Relaxed structures: Pmmn TaNi3(010) on P213 PdGa(100)

5 cells of TaNi3(010) on 4 of PdGa(100), with [201] along [010]; the film is strained by +4.2% and −2.7% in the plane and +0.0% along its normal. The learned potential PET-MAD placed the film on the substrate, for up to three pairs of terminations. DFT then relaxed up to 6 Å on each side of the interface, with the rest of the substrate held and the rest of the film rigid, and the same atoms of each slab alone.

The interface (40 Ga, 75 Ni, 40 Pd and 25 Ta atoms), relaxed in r2SCAN+rVV10:
180
Lattice="9.7789 0 0 0 9.7789 0 0 0 38.4" pbc="T T F"
Ga 1.675 1.848 7.545
Ga 6.564 1.848 7.545
Ga 1.675 6.737 7.545
Ga 6.564 6.737 7.545
Pd 0.782 4.258 7.598
Pd 5.672 4.258 7.598
Pd 0.782 9.148 7.598
Pd 5.672 9.148 7.598
Ga 3.239 4.172 8.235
Ga 8.129 4.172 8.235
Ga 3.239 9.061 8.235
Ga 8.129 9.061 8.235
Pd 4.151 1.752 8.445
Pd 9.041 1.752 8.445
Pd 4.151 6.641 8.445
Pd 9.041 6.641 8.445
Pd 1.731 0.761 9.938
Pd 6.62 0.761 9.938
Ga 0.75 3.23 9.928
Ga 5.64 3.23 9.928
Pd 1.731 5.651 9.938
Pd 6.62 5.651 9.938
Ga 0.75 8.119 9.928
Ga 5.64 8.119 9.928
Ga 4.113 0.781 10.809
Ga 9.002 0.781 10.809
Ga 4.113 5.671 10.809
Ga 9.002 5.671 10.809
Pd 3.151 3.185 10.877
Pd 8.04 3.185 10.877
Pd 3.151 8.074 10.877
Pd 8.04 8.074 10.877
Pd 0.696 4.193 12.284
Pd 5.586 4.193 12.284
Pd 0.696 9.083 12.284
Pd 5.586 9.083 12.284
Ga 1.677 1.677 12.356
Ga 6.566 1.677 12.356
Ga 1.677 6.566 12.356
Ga 6.566 6.566 12.356
Ga 8.081 4.157 13.205
Ga 3.209 9.049 13.235
Ga 8.077 9.017 13.243
Pd 4.179 1.774 13.302
Pd 9.092 1.756 13.282
Ga 3.199 4.148 13.268
Pd 4.186 6.65 13.301
Pd 9.073 6.63 13.293
Pd 6.618 0.702 14.714
Pd 1.765 0.761 14.745
Pd 6.627 5.599 14.716
Ga 0.779 8.111 14.725
Ga 0.798 3.207 14.84
Ga 5.575 3.261 14.829
Pd 1.743 5.611 14.772
Ga 5.677 8.054 14.857
Ga 4.154 0.747 15.648
Ga 9.02 0.744 15.604
Pd 8.011 3.151 15.588
Ga 9.037 5.604 15.646
Ga 4.119 5.753 15.713
Pd 8.068 7.968 15.699
Pd 3.143 8.138 15.701
Pd 3.151 3.191 15.833
Pd 0.765 9.098 17.047
Pd 5.507 4.359 17.175
Pd 5.724 9.088 17.182
Ga 6.642 1.72 17.264
Pd 0.781 4.155 17.283
Ga 1.714 6.574 17.269
Ga 1.701 1.774 17.467
Ga 7.897 4.304 17.802
Pd 8.938 1.829 17.943
Ga 8.296 9.033 17.93
Pd 4.393 1.683 17.967
Pd 9.153 6.431 18.081
Ga 6.534 6.797 18.1
Pd 4.003 7.083 18.126
Ga 3.342 4.002 18.403
Ga 2.761 9.302 18.439
Ni 6.955 0.317 19.471
Ni 6.38 3.364 19.492
Ni 2.12 5.665 19.515
Ni 1.004 7.924 19.524
Ni 4.676 9.375 19.648
Ni 9.136 3.831 19.678
Ni 5.157 5.537 19.671
Ni 0.639 1.573 19.772
Ni 2.938 1.857 19.838
Ni 8.101 7.739 19.844
Ni 8.064 2.013 20.803
Ni 4.058 3.838 20.803
Ta 7.376 5.46 20.761
Ni 0.08 5.956 20.779
Ta 3.406 7.435 20.796
Ni 5.971 7.75 20.803
Ta 5.32 1.621 20.903
Ta 1.491 3.637 20.888
Ta 9.288 9.517 20.909
Ni 2.156 9.693 20.858
Ni 6.955 9.696 22.021
Ni 6.352 3.55 22.084
Ni 8.93 3.856 22.119
Ni 2.431 5.528 22.11
Ni 5.009 5.762 22.095
Ni 1.109 7.749 22.058
Ni 4.393 9.377 22.124
Ni 0.505 1.616 22.196
Ni 3.046 1.856 22.192
Ni 8.282 7.444 22.181
Ta 7.936 1.839 23.325
Ni 7.288 5.426 23.327
Ta 0.116 5.77 23.337
Ni 3.385 7.386 23.346
Ta 5.978 7.699 23.332
Ni 5.34 1.508 23.37
Ni 1.431 3.51 23.377
Ta 4.031 3.799 23.358
Ni 9.227 9.345 23.37
Ta 2.068 9.638 23.374
Ni 0.469 1.597 24.622
Ni 6.347 3.544 24.591
Ni 8.925 3.827 24.632
Ni 2.435 5.509 24.601
Ni 5.027 5.779 24.631
Ni 8.29 7.452 24.62
Ni 1.103 7.727 24.632
Ni 4.391 9.403 24.604
Ni 6.972 9.686 24.611
Ni 3.059 1.868 24.655
Ta 5.377 1.618 25.875
Ni 7.979 1.934 25.876
Ta 1.465 3.574 25.875
Ni 4.067 3.89 25.876
Ta 7.332 5.53 25.875
Ni 0.156 5.845 25.876
Ta 3.421 7.486 25.875
Ni 6.023 7.801 25.876
Ta 9.288 9.441 25.875
Ni 2.112 9.757 25.876
Ni 0.476 1.596 27.139
Ni 3.059 1.873 27.128
Ni 6.343 3.552 27.139
Ni 8.926 3.829 27.128
Ni 2.432 5.508 27.139
Ni 5.015 5.785 27.128
Ni 8.299 7.464 27.139
Ni 1.103 7.741 27.128
Ni 4.388 9.419 27.139
Ni 6.97 9.697 27.128
Ni 5.333 1.539 28.394
Ta 7.933 1.847 28.431
Ni 1.422 3.495 28.394
Ta 4.021 3.803 28.431
Ni 7.289 5.45 28.394
Ta 0.11 5.758 28.431
Ni 3.377 7.406 28.394
Ta 5.977 7.714 28.431
Ni 9.245 9.362 28.394
Ta 2.066 9.67 28.431
Ni 0.485 1.616 29.659
Ni 3.05 1.86 29.713
Ni 6.352 3.571 29.659
Ni 8.917 3.816 29.713
Ni 2.441 5.527 29.659
Ni 5.006 5.771 29.713
Ni 8.308 7.483 29.659
Ni 1.094 7.727 29.713
Ni 4.396 9.439 29.659
Ni 6.961 9.683 29.713
Ta 5.403 1.669 30.758
Ta 1.492 3.625 30.758
Ta 7.359 5.581 30.758
Ta 3.447 7.536 30.758
Ta 9.315 9.492 30.758
Ni 7.963 1.903 30.883
Ni 4.052 3.859 30.883
Ni 0.14 5.814 30.883
Ni 6.008 7.77 30.883
Ni 2.096 9.726 30.883

The strained slab of Pmmn TaNi3(010) alone (75 Ni and 25 Ta atoms), relaxed in r2SCAN+rVV10:
100
Lattice="9.7789 0 0 0 9.7789 0 0 0 25.6" pbc="T T F"
Ni 0.502 1.645 7.191
Ni 6.369 3.601 7.191
Ni 2.457 5.557 7.191
Ni 8.325 7.513 7.191
Ni 4.413 9.468 7.191
Ni 3.06 1.865 7.252
Ni 8.928 3.821 7.252
Ni 5.016 5.777 7.252
Ni 1.105 7.732 7.252
Ni 6.972 9.688 7.252
Ni 7.978 1.925 8.235
Ni 4.066 3.881 8.235
Ni 0.154 5.837 8.235
Ni 6.022 7.792 8.235
Ni 2.11 9.748 8.235
Ta 5.391 1.641 8.381
Ta 1.479 3.597 8.381
Ta 7.346 5.553 8.381
Ta 3.435 7.508 8.381
Ta 9.302 9.464 8.381
Ni 3.058 1.865 9.631
Ni 8.925 3.821 9.631
Ni 5.014 5.776 9.631
Ni 1.102 7.732 9.631
Ni 6.97 9.688 9.631
Ni 0.486 1.605 9.651
Ni 6.354 3.56 9.651
Ni 2.442 5.516 9.651
Ni 8.31 7.472 9.651
Ni 4.398 9.428 9.651
Ta 7.934 1.835 10.841
Ta 4.023 3.79 10.841
Ta 0.111 5.746 10.841
Ta 5.979 7.702 10.841
Ta 2.067 9.658 10.841
Ni 5.338 1.533 10.87
Ni 1.427 3.489 10.87
Ni 7.294 5.445 10.87
Ni 3.382 7.4 10.87
Ni 9.25 9.356 10.87
Ni 0.476 1.593 12.11
Ni 3.061 1.865 12.135
Ni 6.343 3.549 12.11
Ni 8.928 3.821 12.135
Ni 2.432 5.504 12.11
Ni 5.016 5.777 12.135
Ni 8.299 7.46 12.11
Ni 1.105 7.732 12.135
Ni 4.388 9.416 12.11
Ni 6.972 9.688 12.135
Ta 5.381 1.617 13.379
Ni 7.984 1.933 13.381
Ta 1.47 3.573 13.379
Ni 4.072 3.889 13.381
Ta 7.337 5.529 13.379
Ni 0.161 5.844 13.381
Ta 3.426 7.485 13.379
Ni 6.028 7.8 13.381
Ta 9.293 9.441 13.379
Ni 2.116 9.756 13.381
Ni 0.481 1.595 14.643
Ni 3.063 1.873 14.633
Ni 6.348 3.551 14.643
Ni 8.931 3.828 14.633
Ni 2.437 5.507 14.643
Ni 5.019 5.784 14.633
Ni 8.304 7.463 14.643
Ni 1.108 7.74 14.633
Ni 4.392 9.418 14.643
Ni 6.975 9.696 14.633
Ni 5.338 1.538 15.898
Ta 7.938 1.846 15.936
Ni 1.426 3.494 15.898
Ta 4.026 3.801 15.936
Ni 7.294 5.449 15.898
Ta 0.115 5.757 15.936
Ni 3.382 7.405 15.898
Ta 5.982 7.713 15.936
Ni 9.249 9.361 15.898
Ta 2.07 9.669 15.936
Ni 0.489 1.615 17.163
Ni 3.055 1.859 17.218
Ni 6.357 3.571 17.163
Ni 8.922 3.814 17.218
Ni 2.445 5.526 17.163
Ni 5.01 5.77 17.218
Ni 8.313 7.482 17.163
Ni 1.099 7.726 17.218
Ni 4.401 9.438 17.163
Ni 6.966 9.682 17.218
Ta 5.408 1.668 18.262
Ta 1.496 3.624 18.262
Ta 7.364 5.58 18.262
Ta 3.452 7.535 18.262
Ta 9.319 9.491 18.262
Ni 7.968 1.902 18.387
Ni 4.057 3.858 18.387
Ni 0.145 5.814 18.387
Ni 6.012 7.769 18.387
Ni 2.101 9.725 18.387

The interface (40 Ga, 75 Ni, 40 Pd and 25 Ta atoms), relaxed in r2SCAN+rVV10:
180
Lattice="9.7789 0 0 0 9.7789 0 0 0 38.4" pbc="T T F"
Ga 1.675 1.848 7.464
Ga 6.564 1.848 7.464
Pd 0.782 4.258 7.518
Pd 5.672 4.258 7.518
Ga 1.675 6.737 7.464
Ga 6.564 6.737 7.464
Pd 0.782 9.148 7.518
Pd 5.672 9.148 7.518
Ga 3.239 4.172 8.154
Ga 8.129 4.172 8.154
Ga 3.239 9.061 8.154
Ga 8.129 9.061 8.154
Pd 4.151 1.752 8.365
Pd 9.041 1.752 8.365
Pd 4.151 6.641 8.365
Pd 9.041 6.641 8.365
Ga 0.75 3.23 9.848
Ga 5.64 3.23 9.848
Ga 0.75 8.119 9.848
Ga 5.64 8.119 9.848
Pd 1.731 0.761 9.858
Pd 6.62 0.761 9.858
Pd 1.731 5.651 9.858
Pd 6.62 5.651 9.858
Ga 4.113 0.781 10.729
Ga 9.002 0.781 10.729
Ga 4.113 5.671 10.729
Ga 9.002 5.671 10.729
Pd 3.151 3.185 10.797
Pd 8.04 3.185 10.797
Pd 3.151 8.074 10.797
Pd 8.04 8.074 10.797
Pd 0.696 4.193 12.204
Pd 5.586 4.193 12.204
Pd 0.696 9.083 12.204
Pd 5.586 9.083 12.204
Ga 1.677 1.677 12.276
Ga 6.566 1.677 12.276
Ga 1.677 6.566 12.276
Ga 6.566 6.566 12.276
Ga 3.178 4.141 13.131
Ga 3.199 9.068 13.141
Pd 9.059 1.733 13.234
Pd 4.194 1.764 13.222
Ga 8.099 4.118 13.199
Pd 9.047 6.644 13.24
Pd 4.195 6.686 13.181
Ga 8.087 9.024 13.179
Pd 6.691 0.736 14.64
Pd 1.689 5.618 14.623
Pd 1.703 0.702 14.659
Ga 0.741 3.189 14.66
Ga 5.718 3.156 14.74
Pd 6.622 5.601 14.664
Ga 0.722 8.114 14.718
Ga 5.651 8.13 14.77
Ga 4.089 5.526 15.364
Ga 4.153 0.791 15.624
Pd 3.141 3.114 15.6
Ga 9.014 5.651 15.641
Pd 3.116 8.16 15.572
Ga 8.99 0.813 15.736
Pd 8.039 8.083 15.732
Pd 8.053 3.181 15.77
Pd 0.809 4.145 16.964
Ga 1.838 1.467 17.127
Pd 5.497 4.183 17.089
Ga 1.664 6.695 17.12
Pd 5.75 9.345 17.064
Ga 6.72 6.463 17.201
Pd 0.652 8.978 17.174
Pd 4.358 6.758 17.519
Ga 6.774 1.974 17.576
Ga 3.101 4.431 17.852
Pd 9.422 1.519 18.235
Pd 4.118 1.808 18.189
Pd 8.923 6.531 18.18
Ga 7.911 9.072 18.287
Ga 3.757 8.963 18.445
Ga 9.368 4.173 19.028
Ni 1.382 5.801 19.258
Ta 6.784 4.523 19.378
Ni 2.029 0.238 19.494
Ni 6.045 7.748 19.521
Ni 7.846 2.366 19.842
Ta 1.851 2.695 19.757
Ni 4.235 3.91 19.824
Ta 0.217 8.331 19.848
Ta 5.894 0.652 19.865
Ta 3.837 6.382 19.967
Ni 7.97 6.69 20.818
Ni 0.103 0.944 20.926
Ni 4.012 8.778 20.899
Ni 7.778 9.289 20.884
Ni 3.765 1.574 20.958
Ni 5.923 2.87 21.144
Ni 9.665 3.45 21.173
Ni 2.093 4.781 21.181
Ni 5.693 5.469 21.21
Ni 1.885 7.325 21.17
Ni 7.643 4.473 22.182
Ta 0.082 5.802 22.236
Ta 6.011 7.782 22.155
Ta 2.047 9.731 22.187
Ni 5.634 0.543 22.274
Ta 7.906 1.867 22.311
Ni 1.743 2.505 22.269
Ni 9.577 8.373 22.254
Ta 3.991 3.836 22.369
Ni 3.747 6.468 22.39
Ni 0.136 0.881 23.519
Ni 3.748 1.494 23.504
Ni 7.935 6.753 23.492
Ni 4.04 8.721 23.501
Ni 7.675 9.327 23.475
Ni 5.991 2.839 23.601
Ni 9.64 3.472 23.563
Ni 2.06 4.819 23.614
Ni 5.737 5.442 23.587
Ni 1.806 7.411 23.566
Ta 5.747 0.519 24.793
Ni 8.021 1.828 24.803
Ta 1.837 2.469 24.799
Ni 4.09 3.793 24.837
Ta 7.707 4.436 24.756
Ni 0.165 5.763 24.784
Ta 3.796 6.401 24.831
Ni 6.067 7.72 24.764
Ta 9.645 8.349 24.787
Ni 2.15 9.654 24.776
Ni 0.128 0.893 26.043
Ni 5.995 2.849 26.043
Ni 2.083 4.804 26.043
Ni 7.951 6.76 26.043
Ni 4.039 8.716 26.043
Ni 3.757 1.526 26.07
Ni 9.625 3.482 26.07
Ni 5.713 5.438 26.07
Ni 1.802 7.393 26.07
Ni 7.669 9.349 26.07
Ni 5.654 0.575 27.309
Ta 7.926 1.884 27.337
Ni 1.743 2.531 27.309
Ta 4.014 3.84 27.337
Ni 7.61 4.486 27.309
Ta 0.103 5.796 27.337
Ni 3.698 6.442 27.309
Ta 5.97 7.751 27.337
Ni 9.566 8.398 27.309
Ta 2.058 9.707 27.337
Ni 0.129 0.893 28.547
Ni 3.754 1.524 28.521
Ni 5.997 2.849 28.547
Ni 9.621 3.48 28.521
Ni 2.085 4.804 28.547
Ni 5.71 5.436 28.521
Ni 7.952 6.76 28.547
Ni 1.798 7.392 28.521
Ni 4.041 8.716 28.547
Ni 7.665 9.348 28.521
Ta 5.737 0.533 29.798
Ta 1.826 2.489 29.798
Ta 7.693 4.445 29.798
Ta 3.782 6.4 29.798
Ta 9.649 8.356 29.798
Ni 8.017 1.838 29.9
Ni 4.106 3.794 29.9
Ni 0.194 5.75 29.9
Ni 6.062 7.706 29.9
Ni 2.15 9.661 29.9
Ni 0.138 0.889 30.942
Ni 6.005 2.845 30.942
Ni 2.093 4.801 30.942
Ni 7.961 6.757 30.942
Ni 4.049 8.713 30.942
Ni 3.791 1.506 30.968
Ni 9.658 3.462 30.968
Ni 5.747 5.418 30.968
Ni 1.835 7.374 30.968
Ni 7.703 9.329 30.968

The strained slab of Pmmn TaNi3(010) alone (75 Ni and 25 Ta atoms), relaxed in r2SCAN+rVV10:
100
Lattice="9.7789 0 0 0 9.7789 0 0 0 25.6" pbc="T T F"
Ni 7.974 1.871 7.188
Ni 4.062 3.827 7.188
Ni 0.151 5.782 7.188
Ni 6.018 7.738 7.188
Ni 2.107 9.694 7.188
Ta 5.811 0.508 7.351
Ta 1.899 2.464 7.351
Ta 7.767 4.419 7.351
Ta 3.855 6.375 7.351
Ta 9.723 8.331 7.351
Ni 0.105 0.92 8.362
Ni 5.972 2.876 8.362
Ni 2.061 4.831 8.362
Ni 7.928 6.787 8.362
Ni 4.017 8.743 8.362
Ni 3.792 1.523 8.462
Ni 9.659 3.479 8.462
Ni 5.747 5.435 8.462
Ni 1.836 7.391 8.462
Ni 7.703 9.346 8.462
Ta 7.911 1.91 9.645
Ta 3.999 3.866 9.645
Ta 0.088 5.821 9.645
Ta 5.955 7.777 9.645
Ta 2.043 9.733 9.645
Ni 5.664 0.59 9.704
Ni 1.752 2.545 9.704
Ni 7.619 4.501 9.704
Ni 3.708 6.457 9.704
Ni 9.575 8.413 9.704
Ni 0.111 0.914 10.959
Ni 3.765 1.534 10.961
Ni 5.978 2.869 10.959
Ni 9.632 3.49 10.961
Ni 2.066 4.825 10.959
Ni 5.721 5.446 10.961
Ni 7.934 6.781 10.959
Ni 1.809 7.402 10.961
Ni 4.022 8.737 10.959
Ni 7.676 9.357 10.961
Ta 5.742 0.542 12.229
Ni 8.002 1.859 12.205
Ta 1.831 2.497 12.229
Ni 4.09 3.815 12.205
Ta 7.698 4.453 12.229
Ni 0.179 5.771 12.205
Ta 3.786 6.409 12.229
Ni 6.046 7.726 12.205
Ta 9.654 8.365 12.229
Ni 2.134 9.682 12.205
Ni 0.122 0.909 13.462
Ni 3.751 1.543 13.489
Ni 5.989 2.865 13.462
Ni 9.619 3.498 13.489
Ni 2.078 4.821 13.462
Ni 5.707 5.454 13.489
Ni 7.945 6.777 13.462
Ni 1.796 7.41 13.489
Ni 4.033 8.732 13.462
Ni 7.663 9.366 13.489
Ni 5.648 0.591 14.728
Ni 1.737 2.547 14.728
Ni 7.604 4.503 14.728
Ni 3.692 6.459 14.728
Ni 9.56 8.414 14.728
Ta 7.92 1.901 14.756
Ta 4.008 3.856 14.756
Ta 0.097 5.812 14.756
Ta 5.964 7.768 14.756
Ta 2.052 9.724 14.756
Ni 3.748 1.541 15.94
Ni 9.615 3.497 15.94
Ni 5.704 5.452 15.94
Ni 1.792 7.408 15.94
Ni 7.659 9.364 15.94
Ni 0.123 0.909 15.966
Ni 5.991 2.865 15.966
Ni 2.079 4.821 15.966
Ni 7.946 6.777 15.966
Ni 4.035 8.732 15.966
Ta 5.731 0.55 17.218
Ta 1.82 2.505 17.218
Ta 7.687 4.461 17.218
Ta 3.776 6.417 17.218
Ta 9.643 8.373 17.218
Ni 8.011 1.855 17.319
Ni 4.1 3.811 17.319
Ni 0.188 5.766 17.319
Ni 6.056 7.722 17.319
Ni 2.144 9.678 17.319
Ni 0.132 0.906 18.361
Ni 3.785 1.523 18.387
Ni 5.999 2.862 18.361
Ni 9.652 3.479 18.387
Ni 2.087 4.817 18.361
Ni 5.741 5.434 18.387
Ni 7.955 6.773 18.361
Ni 1.829 7.39 18.387
Ni 4.043 8.729 18.361
Ni 7.697 9.346 18.387

The interface (40 Ga, 75 Ni, 40 Pd and 25 Ta atoms), relaxed in r2SCAN+rVV10:
180
Lattice="9.7789 0 0 0 9.7789 0 0 0 38.4" pbc="T T F"
Ga 1.675 1.848 7.258
Ga 6.564 1.848 7.258
Pd 0.782 4.258 7.311
Pd 5.672 4.258 7.311
Ga 1.675 6.737 7.258
Ga 6.564 6.737 7.258
Pd 0.782 9.148 7.311
Pd 5.672 9.148 7.311
Ga 3.239 4.172 7.948
Ga 8.129 4.172 7.948
Ga 3.239 9.061 7.948
Ga 8.129 9.061 7.948
Pd 4.151 1.752 8.159
Pd 9.041 1.752 8.159
Pd 4.151 6.641 8.159
Pd 9.041 6.641 8.159
Ga 0.75 3.23 9.642
Ga 5.64 3.23 9.642
Ga 0.75 8.119 9.642
Ga 5.64 8.119 9.642
Pd 1.731 0.761 9.651
Pd 6.62 0.761 9.651
Pd 1.731 5.651 9.651
Pd 6.62 5.651 9.651
Ga 4.113 0.781 10.522
Ga 9.002 0.781 10.522
Ga 4.113 5.671 10.522
Ga 9.002 5.671 10.522
Pd 3.151 3.185 10.591
Pd 8.04 3.185 10.591
Pd 3.151 8.074 10.591
Pd 8.04 8.074 10.591
Pd 0.696 4.193 11.997
Pd 5.586 4.193 11.997
Pd 0.696 9.083 11.997
Pd 5.586 9.083 11.997
Ga 1.677 1.677 12.069
Ga 6.566 1.677 12.069
Ga 1.677 6.566 12.069
Ga 6.566 6.566 12.069
Ga 8.087 4.139 12.949
Ga 3.203 9.045 12.926
Pd 4.179 1.735 13.05
Pd 9.075 1.758 13.004
Ga 3.206 4.109 12.981
Pd 4.192 6.631 13.024
Pd 9.063 6.651 12.984
Ga 8.07 9.046 12.959
Pd 1.737 5.586 14.416
Pd 6.622 5.62 14.436
Pd 1.78 0.712 14.465
Pd 6.613 0.726 14.486
Ga 0.797 3.156 14.537
Ga 5.626 3.21 14.498
Ga 0.743 8.12 14.465
Ga 5.665 8.136 14.529
Ga 9.022 0.764 15.336
Ga 9.041 5.662 15.31
Pd 3.18 8.041 15.33
Pd 8.029 3.192 15.417
Ga 4.072 5.646 15.429
Ga 4.151 0.789 15.508
Pd 8.031 8.083 15.466
Pd 3.114 3.11 15.579
Pd 0.725 4.232 16.831
Pd 5.555 4.221 16.816
Pd 0.661 9.096 16.808
Ga 6.494 6.59 16.869
Ga 1.73 6.651 16.878
Ga 6.528 1.685 16.995
Pd 5.68 9.079 17.061
Ga 1.716 1.816 17.537
Ga 3.214 8.961 17.605
Pd 9.009 1.754 17.693
Ga 7.949 4.412 17.703
Pd 9.113 6.69 17.734
Ga 3.33 4.266 17.955
Pd 4.213 1.675 18.075
Pd 4.247 6.667 18.051
Ga 8.204 9.19 18.078
Ni 6.449 3.097 18.986
Ni 1.498 5.671 18.992
Ni 6.921 7.374 19.028
Ni 1.655 9.624 19.11
Ni 9.607 3.684 19.171
Ni 4.417 3.352 20.05
Ta 5.763 5.466 20.009
Ni 8.36 5.488 20.01
Ni 2.669 7.533 20.014
Ni 6.598 9.409 20.019
Ni 0.62 1.555 20.088
Ta 0.102 7.669 20.1
Ta 4.086 9.651 20.137
Ta 7.955 1.712 20.206
Ta 1.992 3.616 20.252
Ni 3.515 5.468 21.21
Ni 4.968 7.641 21.246
Ni 5.569 1.583 21.287
Ni 2.976 1.729 21.43
Ni 6.876 3.749 21.365
Ni 0.957 5.723 21.374
Ni 7.509 7.429 21.354
Ni 1.645 9.383 21.426
Ni 8.875 9.599 21.406
Ni 9.394 3.52 21.474
Ni 5.833 5.771 22.542
Ta 0.624 1.571 22.635
Ni 7.803 1.862 22.649
Ta 4.528 3.534 22.564
Ni 1.942 3.841 22.65
Ta 8.422 5.499 22.605
Ta 2.61 7.418 22.558
Ni 0.008 7.718 22.612
Ta 6.504 9.388 22.554
Ni 3.931 9.655 22.614
Ni 4.921 7.668 23.829
Ni 5.531 1.534 23.862
Ni 2.961 1.801 23.872
Ni 9.436 3.5 23.919
Ni 6.843 3.766 23.85
Ni 3.583 5.452 23.857
Ni 1 5.729 23.858
Ni 7.488 7.41 23.879
Ni 1.636 9.345 23.893
Ni 8.817 9.621 23.866
Ni 0.678 1.466 25.128
Ta 7.854 1.781 25.127
Ni 4.589 3.421 25.128
Ta 1.987 3.737 25.127
Ni 8.501 5.377 25.128
Ta 5.898 5.692 25.127
Ni 2.633 7.333 25.128
Ta 0.031 7.648 25.127
Ni 6.545 9.289 25.128
Ta 3.943 9.604 25.127
Ni 5.536 1.527 26.368
Ni 2.952 1.808 26.395
Ni 9.448 3.482 26.368
Ni 6.864 3.764 26.395
Ni 3.58 5.438 26.368
Ni 0.996 5.719 26.395
Ni 7.492 7.394 26.368
Ni 4.908 7.675 26.395
Ni 1.625 9.35 26.368
Ni 8.819 9.631 26.395
Ta 0.631 1.558 27.664
Ni 7.811 1.864 27.661
Ta 4.543 3.514 27.664
Ni 1.944 3.82 27.661
Ta 8.454 5.469 27.664
Ni 5.855 5.776 27.661
Ta 2.587 7.425 27.664
Ni 9.767 7.731 27.661
Ta 6.498 9.381 27.664
Ni 3.899 9.687 27.661
Ni 5.518 1.565 28.855
Ni 2.959 1.795 28.919
Ni 9.43 3.521 28.855
Ni 6.87 3.751 28.919
Ni 3.562 5.477 28.855
Ni 1.003 5.707 28.919
Ni 7.474 7.433 28.855
Ni 4.915 7.662 28.919
Ni 1.607 9.388 28.855
Ni 8.826 9.618 28.919
Ta 7.869 1.756 30.103
Ta 2.001 3.711 30.103
Ta 5.913 5.667 30.103
Ta 0.045 7.623 30.103
Ta 3.957 9.579 30.103
Ni 0.655 1.513 30.194
Ni 4.566 3.469 30.194
Ni 8.478 5.425 30.194
Ni 2.61 7.381 30.194
Ni 6.522 9.336 30.194
Ni 5.519 1.562 31.164
Ni 9.431 3.518 31.164
Ni 3.563 5.474 31.164
Ni 7.475 7.429 31.164
Ni 1.608 9.385 31.164

The strained slab of Pmmn TaNi3(010) alone (75 Ni and 25 Ta atoms), relaxed in r2SCAN+rVV10:
100
Lattice="9.7789 0 0 0 9.7789 0 0 0 25.6" pbc="T T F"
Ni 9.466 3.47 6.747
Ni 7.003 3.775 6.734
Ni 0.924 5.617 6.707
Ni 7.49 7.411 6.774
Ni 1.601 9.336 6.79
Ni 8.502 5.406 7.748
Ni 2.605 7.279 7.741
Ni 0.669 1.487 7.754
Ni 4.649 3.428 7.754
Ni 6.519 9.284 7.783
Ta 7.883 1.707 7.892
Ta 2.024 3.687 7.885
Ta 5.947 5.662 7.907
Ta 0.051 7.612 7.88
Ta 3.924 9.488 7.907
Ni 5.528 1.507 8.956
Ni 2.981 1.756 9.043
Ni 3.578 5.426 8.979
Ni 9.455 3.479 9.095
Ni 6.894 3.737 9.126
Ni 0.997 5.681 9.12
Ni 7.47 7.41 9.11
Ni 4.887 7.632 9.08
Ni 1.619 9.373 9.109
Ni 8.842 9.598 9.091
Ta 4.542 3.493 10.242
Ta 0.633 1.552 10.31
Ni 7.81 1.839 10.322
Ni 1.966 3.802 10.318
Ta 8.451 5.467 10.325
Ni 5.848 5.749 10.329
Ta 2.594 7.396 10.281
Ni 0.003 7.714 10.332
Ta 6.48 9.394 10.28
Ni 3.898 9.672 10.317
Ni 5.529 1.525 11.575
Ni 2.963 1.792 11.569
Ni 9.447 3.475 11.596
Ni 6.86 3.739 11.575
Ni 3.583 5.426 11.573
Ni 1.006 5.697 11.576
Ni 7.492 7.396 11.596
Ni 4.911 7.654 11.578
Ni 1.628 9.338 11.596
Ni 8.82 9.612 11.578
Ni 0.681 1.45 12.841
Ta 7.857 1.766 12.84
Ni 4.592 3.406 12.841
Ta 1.99 3.721 12.84
Ni 8.504 5.362 12.841
Ta 5.902 5.677 12.84
Ni 2.636 7.317 12.841
Ta 0.034 7.633 12.84
Ni 6.548 9.273 12.841
Ta 3.946 9.589 12.84
Ni 5.539 1.511 14.081
Ni 2.955 1.792 14.108
Ni 9.451 3.467 14.081
Ni 6.867 3.748 14.108
Ni 3.584 5.423 14.081
Ni 0.999 5.704 14.108
Ni 7.495 7.378 14.081
Ni 4.911 7.66 14.108
Ni 1.628 9.334 14.081
Ni 8.822 9.615 14.108
Ta 0.634 1.542 15.377
Ni 7.814 1.849 15.374
Ta 4.546 3.498 15.377
Ni 1.947 3.804 15.374
Ta 8.457 5.454 15.377
Ni 5.858 5.76 15.374
Ta 2.59 7.41 15.377
Ni 9.77 7.716 15.374
Ta 6.502 9.366 15.377
Ni 3.902 9.672 15.374
Ni 5.521 1.55 16.568
Ni 2.962 1.78 16.632
Ni 9.433 3.506 16.568
Ni 6.874 3.736 16.632
Ni 3.566 5.461 16.568
Ni 1.006 5.691 16.632
Ni 7.477 7.417 16.568
Ni 4.918 7.647 16.632
Ni 1.61 9.373 16.568
Ni 8.829 9.603 16.632
Ta 7.872 1.74 17.816
Ta 2.004 3.696 17.816
Ta 5.916 5.652 17.816
Ta 0.049 7.607 17.816
Ta 3.96 9.563 17.816
Ni 0.658 1.498 17.907
Ni 4.569 3.454 17.907
Ni 8.481 5.41 17.907
Ni 2.614 7.365 17.907
Ni 6.525 9.321 17.907
Ni 5.522 1.547 18.877
Ni 9.434 3.502 18.877
Ni 3.567 5.458 18.877
Ni 7.478 7.414 18.877
Ni 1.611 9.37 18.877
